Relaxed structures: I4/mmm Y2BiO2(103) on P-6m2 WC(10-10)

3 cells of Y2BiO2(103) on 12 of WC(10-10), with [33-1] along [1-212]; the film is strained by −1.5% and −2.0% in the plane and +2.4% along its normal. The learned potential PET-MAD placed the film on the substrate, for up to three pairs of terminations. DFT then relaxed up to 6 Å on each side of the interface, with the rest of the substrate held and the rest of the film rigid, and the same atoms of each slab alone.

The interface (12 Bi, 60 C, 24 O, 60 W and 24 Y atoms), relaxed in r2SCAN+rVV10:
180
Lattice="5.6658 8.7147 0 -5.6658 8.7147 0 0 0 36" pbc="T T F"
W -0.002 2.905 6.567
W -2.835 5.809 6.567
W -0.002 5.809 6.567
W 2.83 5.809 6.567
W -2.835 8.714 6.567
W -0.002 8.714 6.567
W 2.83 8.714 6.567
W 5.663 8.714 6.567
W -2.835 11.619 6.567
W -0.002 11.619 6.567
W 2.83 11.619 6.567
W -0.002 14.524 6.567
C -1.42 4.357 7.293
C 1.413 4.357 7.293
C -4.253 7.262 7.293
C -1.42 7.262 7.293
C 1.413 7.262 7.293
C 4.246 7.262 7.293
C -4.253 10.167 7.293
C -1.42 10.167 7.293
C 1.413 10.167 7.293
C 4.246 10.167 7.293
C -1.42 13.072 7.293
C 1.413 13.072 7.293
W -0.001 1.452 8.998
W -0.002 4.357 8.998
W 2.831 4.357 8.998
W -2.834 7.262 8.998
W -0.002 7.262 8.998
W 2.831 7.262 8.998
W -2.834 10.167 8.998
W -0.002 10.167 8.998
W 2.831 10.167 8.998
W -0.002 13.072 8.998
W 2.831 13.072 8.998
W -0.002 15.977 8.998
C -1.421 2.905 9.854
C 1.411 2.905 9.854
C -1.421 5.81 9.854
C 1.411 5.81 9.854
C -4.254 8.715 9.854
C -1.421 8.715 9.854
C 1.411 8.715 9.854
C 4.244 8.715 9.854
C -1.422 11.62 9.854
C 1.411 11.619 9.854
C -1.422 14.524 9.854
C 1.411 14.524 9.854
W 0 0 11.528
W 0 2.905 11.528
W -2.833 5.81 11.528
W 0 5.81 11.528
W 2.833 5.81 11.528
W -2.833 8.715 11.528
W 0 8.715 11.528
W 2.833 8.715 11.528
W -2.833 11.62 11.528
W 0 11.62 11.528
W 2.833 11.62 11.528
W 0 14.525 11.528
C -1.416 4.357 12.367
C 1.416 4.357 12.367
C -4.249 7.262 12.367
C -1.416 7.262 12.367
C 1.416 7.262 12.367
C 4.249 7.262 12.367
C -4.249 10.167 12.367
C -1.416 10.167 12.367
C 1.416 10.167 12.367
C 4.249 10.167 12.367
C -1.416 13.072 12.367
C 1.416 13.072 12.367
W -0.001 1.456 14.039
W -2.833 4.365 14.034
W 0.004 4.362 14.046
W -2.833 7.267 14.035
W 0.004 7.262 14.045
W 0.001 10.171 14.039
W 2.833 10.17 14.032
W -0.004 13.077 14.046
W -0.004 15.977 14.046
W 2.833 7.261 14.053
W -2.833 10.171 14.057
W -2.833 13.066 14.065
C -1.416 2.909 14.853
C 1.421 2.897 14.908
C -1.41 5.812 14.876
C 1.42 5.806 14.905
C -4.252 8.716 14.872
C -1.414 8.716 14.872
C 1.425 8.711 14.879
C 4.24 8.711 14.88
C -1.422 11.612 14.908
C 1.416 11.624 14.854
C -1.42 14.521 14.906
C 1.41 14.527 14.876
W -0.022 2.894 16.539
W -2.832 5.812 16.536
W -2.834 8.656 16.539
W 0.026 8.686 16.526
W 5.639 8.687 16.526
W 0.022 11.608 16.54
W 2.834 11.598 16.517
W 0 5.81 16.589
W 2.832 5.825 16.59
W 2.832 8.729 16.589
W -2.833 11.607 16.624
W -0.001 14.527 16.589
C -1.445 4.355 17.215
C -4.258 7.27 17.245
C -1.409 7.27 17.243
C 1.359 10.209 17.201
C 4.305 10.209 17.202
C 1.446 13.071 17.218
C 1.411 4.337 17.321
C 1.436 7.28 17.324
C 4.23 7.28 17.326
C -1.409 13.052 17.324
C -4.278 10.111 17.397
C -1.391 10.111 17.396
O -4.634 9.77 18.791
O -1.047 9.77 18.792
O 2.823 9.494 19.228
Bi -2.873 4.502 19.305
Y -1.01 1.679 19.698
Bi 0.823 4.503 19.651
Y 2.826 7.428 19.656
Y -4.709 7.47 19.65
Y -0.978 7.461 19.65
Y 0.989 10.385 19.703
Bi -0.834 13.219 19.654
Y -2.842 10.563 19.867
O 0.833 8.307 20.422
O 4.813 8.316 20.424
O -2.841 8.404 20.394
O -0.998 6.936 21.855
O 2.824 7 21.875
O 0.978 15.655 21.856
Y -2.843 7.862 22.605
Y 0.911 7.856 22.584
Y 4.735 7.86 22.585
Bi 0.915 2.037 22.651
Y -0.96 4.884 22.709
Y 2.824 4.916 22.683
Bi -0.933 10.749 22.655
Bi 2.823 10.741 22.655
Y 0.94 13.601 22.709
O -2.843 5.767 23.405
O 0.927 5.775 23.39
O -0.947 14.491 23.391
O -0.954 4.469 24.858
O 2.823 4.469 24.858
O 0.935 13.183 24.858
Y -0.955 2.383 25.593
Y -2.843 5.348 25.59
Y 0.934 5.348 25.59
Y -2.843 11.098 25.593
Y 0.934 11.098 25.593
Y -0.955 14.063 25.59
Bi -4.732 8.208 25.684
Bi -0.955 8.208 25.684
Bi 2.823 8.208 25.684
O 0.934 3.241 26.341
O -0.954 11.955 26.341
O 2.823 11.955 26.341
O -0.953 2.017 27.832
O -2.842 10.732 27.832
O 0.936 10.732 27.832
Y 0.935 2.889 28.492
Y -0.954 11.604 28.492
Y 2.823 11.604 28.492
Bi -0.96 5.822 28.613
Bi 2.817 5.822 28.613
Bi 0.929 14.536 28.613
Y -2.843 8.738 28.719
Y 0.934 8.738 28.719
Y 4.712 8.738 28.719
O -4.73 9.591 29.434
O -0.953 9.591 29.434
O 2.824 9.591 29.434

The strained slab of I4/mmm Y2BiO2(103) alone (12 Bi, 24 O and 24 Y atoms), relaxed in r2SCAN+rVV10:
60
Lattice="5.6658 8.7147 0 -5.6658 8.7147 0 0 0 24" pbc="T T F"
O -4.749 9.397 6.727
O -0.949 9.4 6.728
O 2.816 9.457 6.764
Y -2.85 10.22 7.424
Y -0.951 1.56 7.472
Bi 1.199 4.472 7.466
Y 0.919 10.279 7.47
Bi -1.252 13.184 7.466
Y -4.756 7.355 7.642
Y -0.941 7.36 7.642
Bi -2.832 4.362 7.71
Y 2.816 7.425 7.674
O -2.849 8.195 8.276
O 0.918 8.268 8.327
O 4.717 8.263 8.326
O -0.954 6.992 9.782
O 2.817 7.038 9.822
O 0.924 15.706 9.782
Bi 0.977 1.993 10.504
Y -0.961 4.883 10.541
Y 2.819 4.915 10.541
Y -2.848 7.845 10.514
Y 0.918 7.865 10.548
Y 4.717 7.865 10.548
Bi -0.999 10.704 10.509
Y 0.931 13.598 10.54
Bi 2.816 10.671 10.584
O -2.848 5.778 11.288
O 0.925 5.784 11.286
O -0.954 14.499 11.286
O -0.958 4.471 12.724
O 2.819 4.471 12.724
O 0.93 13.186 12.724
Y -0.959 2.386 13.459
Y -2.848 5.351 13.456
Y 0.93 5.351 13.456
Bi -4.736 8.211 13.55
Bi -0.959 8.211 13.55
Bi 2.818 8.211 13.55
Y -2.847 11.1 13.459
Y 0.93 11.1 13.459
Y -0.959 14.066 13.456
O 0.93 3.244 14.207
O -0.958 11.958 14.207
O 2.819 11.958 14.207
O -0.957 2.02 15.698
O -2.846 10.735 15.698
O 0.931 10.735 15.698
Y 0.93 2.892 16.358
Y -0.958 11.607 16.358
Y 2.819 11.607 16.358
Bi -0.964 5.825 16.479
Bi 2.813 5.825 16.479
Bi 0.925 14.539 16.479
Y -2.847 8.74 16.585
Y 0.93 8.74 16.585
Y 4.707 8.74 16.585
O -4.735 9.594 17.3
O -0.958 9.594 17.3
O 2.82 9.594 17.3
